Relaxed structures: BaTiV2O8

Films of BaTiV2O8 with (110) faces were cut to different thicknesses. Each has the bulk's composition, and bare surfaces. Indices refer to the conventional cell of the ordered crystal (C2/m). The in-plane lattice was held at the bulk's, and all atoms relaxed.

BaTiV2O8 (C2/m), relaxed in PBEsol:
{"group": "C2/m", "cell": {"a": 8.776, "b": 5.565, "c": 7.487, "beta": 92.86}, "sites": [["Ba", "2a", 0, 0, 0], ["O", "4i", 0.19, 0.5, 0.0797], ["O", "4i", 0.2142, 0, 0.5629], ["O", "8j", 0.026, 0.2413, 0.3143], ["Ti", "2c", 0, 0, 0.5], ["V", "4i", 0.134, 0.5, 0.2876]]}

The (110) surface of BaTiV2O8 (C2/m), 4.7 Å film, relaxed in PBEsol:
12
Lattice="7.4876 -0.0005 0 -0.2185 5.191 0 0 0 16.4387" pbc="T T F"
O 3.993 4.142 6.647
O 6.668 4.976 6.752
V 5.16 5.177 7.373
O 5.112 1.714 7.62
O 2.307 1.757 7.608
Ba 0 2.982 8.219
Ti 3.744 2.981 8.219
O 2.375 4.249 8.819
O 5.18 4.206 8.83
V 2.327 0.786 9.066
O 0.82 0.987 9.687
O 3.494 1.821 9.791

The (110) surface of BaTiV2O8 (C2/m), 4.7 Å film, relaxed in r2SCAN:
12
Lattice="7.58 -0.0354 0 -0.2454 5.1725 0 0 0 16.4387" pbc="T T F"
O 4.038 4.114 6.642
O 6.717 4.978 6.763
V 5.448 -0.025 7.372
O 2.341 1.724 7.607
O 5.153 1.694 7.623
Ba -0.014 2.97 8.219
Ti 3.776 2.953 8.219
O 2.399 4.212 8.815
O 5.211 4.181 8.831
V 2.349 0.758 9.067
O 0.835 0.928 9.675
O 3.514 1.792 9.797

The (110) surface of BaTiV2O8 (C2/m), 14.1 Å film, relaxed in PBEsol:
36
Lattice="7.4876 -0.0005 0 -0.2185 5.191 0 0 0 25.8343" pbc="T T F"
V 5.32 0.31 6.596
O 6.615 4.953 6.785
O 2.214 2.351 7.103
O 3.975 4.405 7.077
O 5.144 1.869 7.199
Ti 3.455 2.728 8.176
Ba -0.02 2.85 8.568
O 3.442 1.141 9.247
O 2.314 3.682 9.402
O 5.087 3.522 9.46
O 0.748 0.516 9.688
V 2.331 0.107 10.003
V 5.332 3.461 11.146
O 6.928 2.978 11.335
O 2.529 0.163 11.717
O 4.27 2.325 11.851
O 5.136 5.029 11.911
Ba 0.218 0.772 12.917
Ti 3.962 0.772 12.917
O 2.57 1.707 13.923
O 3.435 4.41 13.983
O 5.395 1.381 14.117
O 0.777 3.757 14.499
V 2.373 3.275 14.688
V 5.593 1.438 15.831
O 7.175 1.028 16.146
O 5.392 3.053 16.432
O 2.618 3.213 16.375
O 4.482 0.404 16.587
Ba 0.238 3.886 17.267
Ti 4.25 4.008 17.658
O 2.562 4.866 18.635
O 5.491 4.384 18.731
O 3.73 2.33 18.757
O 1.091 1.783 19.049
V 2.604 1.234 19.238
